Relaxed structures from a DFT study of anatase TiO2 with 1 N for O and 1 interstitial H in 16 formula units; lowest arrangement found, stress-free

They can include metastable forms, forms that only their symmetry keeps from distorting, and reference structures, such as a clean host or a free molecule. Many lattices were held, and may come from another functional. Learned potentials proposed many of the starting structures, and made any amorphous part.

A crystal, started in the anatase structure (Ti16HNO31), relaxed in PBEsol with the lattice free:
{"group": "Pm", "cell": {"a": 7.536, "b": 7.557, "c": 9.565, "beta": 90.29}, "sites": [["H", "1b", 0.3123, 0.5, 0.2154], ["N", "1b", 0.45, 0.5, 0.2097], ["O", "1a", 0.0045, 0, 0.7929], ["O", "1a", 0.2482, 0, 0.5447], ["O", "1a", 0.2555, 0, 0.9589], ["O", "1a", 0.4982, 0, 0.2053], ["O", "1a", 0.5039, 0, 0.7917], ["O", "1a", 0.7549, 0, 0.5414], ["O", "1a", 0.756, 0, 0.9551], ["O", "1a", 0.9871, 0, 0.2073], ["O", "1b", 0.0037, 0.5, 0.7919], ["O", "1b", 0.0213, 0.5, 0.2076], ["O", "1b", 0.2532, 0.5, 0.54], ["O", "1b", 0.255, 0.5, 0.9548], ["O", "1b", 0.5041, 0.5, 0.7909], ["O", "1b", 0.7494, 0.5, 0.5441], ["O", "1b", 0.7558, 0.5, 0.9586], ["O", "2c", 0.0002, 0.2514, 0.4576], ["O", "2c", 0.0056, 0.2502, 0.0429], ["O", "2c", 0.2486, 0.2335, 0.2947], ["O", "2c", 0.2535, 0.2503, 0.7075], ["O", "2c", 0.5022, 0.2444, 0.4587], ["O", "2c", 0.5186, 0.2497, 0.0419], ["O", "2c", 0.7498, 0.2658, 0.2912], ["O", "2c", 0.7541, 0.2499, 0.7074], ["Ti", "1a", 0.0035, 0, 0.9999], ["Ti", "1a", 0.2541, 0, 0.7503], ["Ti", "1a", 0.5053, 0, 0.0001], ["Ti", "1a", 0.754, 0, 0.7496], ["Ti", "1b", 0.007, 0.5, 0.9986], ["Ti", "1b", 0.2545, 0.5, 0.7484], ["Ti", "1b", 0.5069, 0.5, 0.9997], ["Ti", "1b", 0.7534, 0.5, 0.7501], ["Ti", "2c", 0.0039, 0.2488, 0.2502], ["Ti", "2c", 0.2514, 0.2486, 0.5003], ["Ti", "2c", 0.5059, 0.2474, 0.2507], ["Ti", "2c", 0.7513, 0.2506, 0.5017]]}

A crystal, started in the anatase structure (Ti16HNO31), relaxed in r2SCAN+rVV10 with the lattice free:
{"group": "Pm", "cell": {"a": 7.545, "b": 7.57, "c": 9.54, "beta": 90.24}, "sites": [["H", "1b", 0.3176, 0.5, 0.2166], ["N", "1b", 0.4534, 0.5, 0.2113], ["O", "1a", 0.0041, 0, 0.7924], ["O", "1a", 0.2476, 0, 0.5443], ["O", "1a", 0.2548, 0, 0.9594], ["O", "1a", 0.5028, 0, 0.2056], ["O", "1a", 0.5036, 0, 0.7908], ["O", "1a", 0.7554, 0, 0.9555], ["O", "1a", 0.756, 0, 0.5408], ["O", "1a", 0.9864, 0, 0.2079], ["O", "1b", 0.0032, 0.5, 0.7914], ["O", "1b", 0.021, 0.5, 0.208], ["O", "1b", 0.2541, 0.5, 0.5393], ["O", "1b", 0.2545, 0.5, 0.955], ["O", "1b", 0.5038, 0.5, 0.7901], ["O", "1b", 0.749, 0.5, 0.5437], ["O", "1b", 0.7551, 0.5, 0.9594], ["O", "2c", 0.0005, 0.2521, 0.458], ["O", "2c", 0.0052, 0.2502, 0.0424], ["O", "2c", 0.249, 0.2325, 0.294], ["O", "2c", 0.253, 0.2503, 0.7079], ["O", "2c", 0.5024, 0.2434, 0.4593], ["O", "2c", 0.5154, 0.2497, 0.0411], ["O", "2c", 0.7502, 0.2662, 0.2908], ["O", "2c", 0.7538, 0.2498, 0.7079], ["Ti", "1a", 0.0029, 0, 0], ["Ti", "1a", 0.2535, 0, 0.7503], ["Ti", "1a", 0.5049, 0, 0.9997], ["Ti", "1a", 0.7538, 0, 0.7493], ["Ti", "1b", 0.0062, 0.5, 0.9987], ["Ti", "1b", 0.2543, 0.5, 0.7482], ["Ti", "1b", 0.5058, 0.5, 0.9997], ["Ti", "1b", 0.753, 0.5, 0.7501], ["Ti", "2c", 0.0039, 0.2489, 0.2501], ["Ti", "2c", 0.2516, 0.2484, 0.5004], ["Ti", "2c", 0.5061, 0.2468, 0.251], ["Ti", "2c", 0.7516, 0.2507, 0.5017]]}

A crystal, started in the anatase structure (Ti16HNO31), relaxed in LDA with the lattice free:
{"group": "Pm", "cell": {"a": 7.479, "b": 7.497, "c": 9.477, "beta": 90.29}, "sites": [["H", "1b", 0.3069, 0.5, 0.2155], ["N", "1b", 0.4459, 0.5, 0.2095], ["O", "1a", 0.0048, 0, 0.7926], ["O", "1a", 0.2481, 0, 0.5445], ["O", "1a", 0.2558, 0, 0.9596], ["O", "1a", 0.4982, 0, 0.2058], ["O", "1a", 0.5042, 0, 0.7915], ["O", "1a", 0.755, 0, 0.5408], ["O", "1a", 0.7563, 0, 0.9554], ["O", "1a", 0.9859, 0, 0.2078], ["O", "1b", 0.004, 0.5, 0.7914], ["O", "1b", 0.025, 0.5, 0.208], ["O", "1b", 0.2533, 0.5, 0.5394], ["O", "1b", 0.2552, 0.5, 0.955], ["O", "1b", 0.5043, 0.5, 0.7908], ["O", "1b", 0.7493, 0.5, 0.5438], ["O", "1b", 0.7562, 0.5, 0.959], ["O", "2c", 0.0004, 0.2514, 0.458], ["O", "2c", 0.0054, 0.2502, 0.0427], ["O", "2c", 0.2488, 0.2319, 0.2943], ["O", "2c", 0.2539, 0.2502, 0.708], ["O", "2c", 0.5023, 0.2445, 0.4589], ["O", "2c", 0.5203, 0.2499, 0.0418], ["O", "2c", 0.75, 0.2678, 0.2908], ["O", "2c", 0.7544, 0.2499, 0.7078], ["Ti", "1a", 0.0038, 0, 0], ["Ti", "1a", 0.2543, 0, 0.7505], ["Ti", "1a", 0.506, 0, 0.0003], ["Ti", "1a", 0.7543, 0, 0.7495], ["Ti", "1b", 0.007, 0.5, 0.9985], ["Ti", "1b", 0.2547, 0.5, 0.7482], ["Ti", "1b", 0.5066, 0.5, 0.9998], ["Ti", "1b", 0.7535, 0.5, 0.7503], ["Ti", "2c", 0.0033, 0.2488, 0.2503], ["Ti", "2c", 0.2517, 0.2484, 0.5002], ["Ti", "2c", 0.5049, 0.2479, 0.2505], ["Ti", "2c", 0.7514, 0.2507, 0.5015]]}
